Relaxed surfaces of GdLi3I6 (C2/m)

Miller indices refer to the conventional cell with roughly a = 7.5 Å, b = 13.0 Å, c = 7.4 Å, beta = 109.5°. A slab's termination, or an adsorbate's site, needn't be the most stable one. Unless it was free, the lattice is the bulk crystal's, which may come from another functional.

A (010) slab (2 Gd, 12 I and 6 Li atoms, net moment 14 μB), relaxed in r2SCAN:
20
Lattice="7.522 0 0 2.6107 7.0706 0 0 0 26.1654" pbc="T T F"
I 6.035 1.622 7.638
I 4.098 5.449 7.638
Li 3.761 0 8.227
Li 5.066 3.535 9.721
Gd 0 0 9.755
I 2.462 1.818 9.892
I 7.671 5.252 9.892
Li 3.761 0 11.862
I 6.153 1.735 11.893
I 3.979 5.336 11.893
I 2.674 1.8 14.273
Li 5.066 3.535 14.304
I 7.459 5.27 14.273
I 6.366 1.717 16.273
I 3.767 5.353 16.273
Li 3.761 0 16.444
Gd 1.305 3.535 16.411
Li 5.066 3.535 17.939
I 2.792 1.914 18.527
I 7.341 5.157 18.527

A (110) slab (4 Gd, 24 I and 12 Li atoms, net moment 28 μB), relaxed in r2SCAN:
40
Lattice="7.555 0 0 -2.5993 14.8178 0 0 0 27.8234" pbc="T T F"
I 6.141 1.221 8.31
I 4.79 8.536 8.309
Li 0.794 2.712 8.38
I -0.011 5.175 9.121
I -1.491 12.505 9.16
Li 3.873 10.63 9.978
Li 5.369 3.426 10.091
I 2.405 1.747 10.273
I 1.1 9.256 10.32
Gd 6.229 7.536 10.703
Gd 4.889 14.727 10.794
I 3.881 5.532 11.262
I 2.459 13.004 11.322
Li -0.326 11.391 11.569
Li 1.134 4.098 11.8
I 6.403 2.311 12.408
I 4.993 9.721 12.419
I -0.058 6.26 13.243
I -1.376 13.621 13.314
Li 5.094 4.74 13.878
Li 3.657 12.068 13.945
I 2.572 3.188 14.51
I 1.254 10.549 14.58
I 3.758 7.088 15.404
I 2.348 14.498 15.415
Li 0.062 12.711 16.023
Li 1.522 5.417 16.254
I 6.292 3.805 16.501
I 4.87 11.276 16.561
Gd 3.862 2.082 17.03
Gd 2.522 9.273 17.12
I 0.096 7.553 17.504
I 1.39 0.244 17.551
Li 3.382 13.383 17.732
Li 4.878 6.178 17.846
I 2.687 4.304 18.664
I 1.207 11.634 18.702
Li 0.402 14.097 19.443
I 5.209 0.77 19.514
I 3.96 8.273 19.514

A (130) slab (3 Gd, 18 I and 9 Li atoms, net moment 21 μB), relaxed in r2SCAN with the first 13 atoms held:
30
Lattice="7.522 0 0 -3.606 12.4644 0 0 0 28.2373" pbc="T T F"
Li 3.761 1.02 12.056
Li -1.15 9.456 12.261
Li 5.066 5.428 12.467
I -2.246 12.101 13.118
I 2.665 3.859 13.227
I 3.802 7.948 13.193
Gd 1.305 6.448 14.119
I -1.191 4.948 15.044
I -0.055 9.037 15.01
I 4.857 0.795 15.119
Li 5.066 7.468 15.77
Li 3.761 3.44 15.976
Li -1.15 11.876 16.181
I 5.98 0.017 7.715
Li 0.102 11.661 9.094
I 2.396 1.631 9.541
I -2.148 9.952 9.565
Gd 7.445 0.062 10.29
I 6.105 2.571 11.453
I -0.073 6.781 11.468
I 1.442 10.973 11.529
I 1.174 1.94 16.864
I 2.741 6.105 16.88
I 3.928 10.301 17.041
Gd 6.185 0.53 17.776
I 4.733 2.934 18.899
I 0.21 11.262 18.882
Li 2.471 1.331 19.232
Li -2.394 10.636 19.382
I 0.146 0.296 20.58
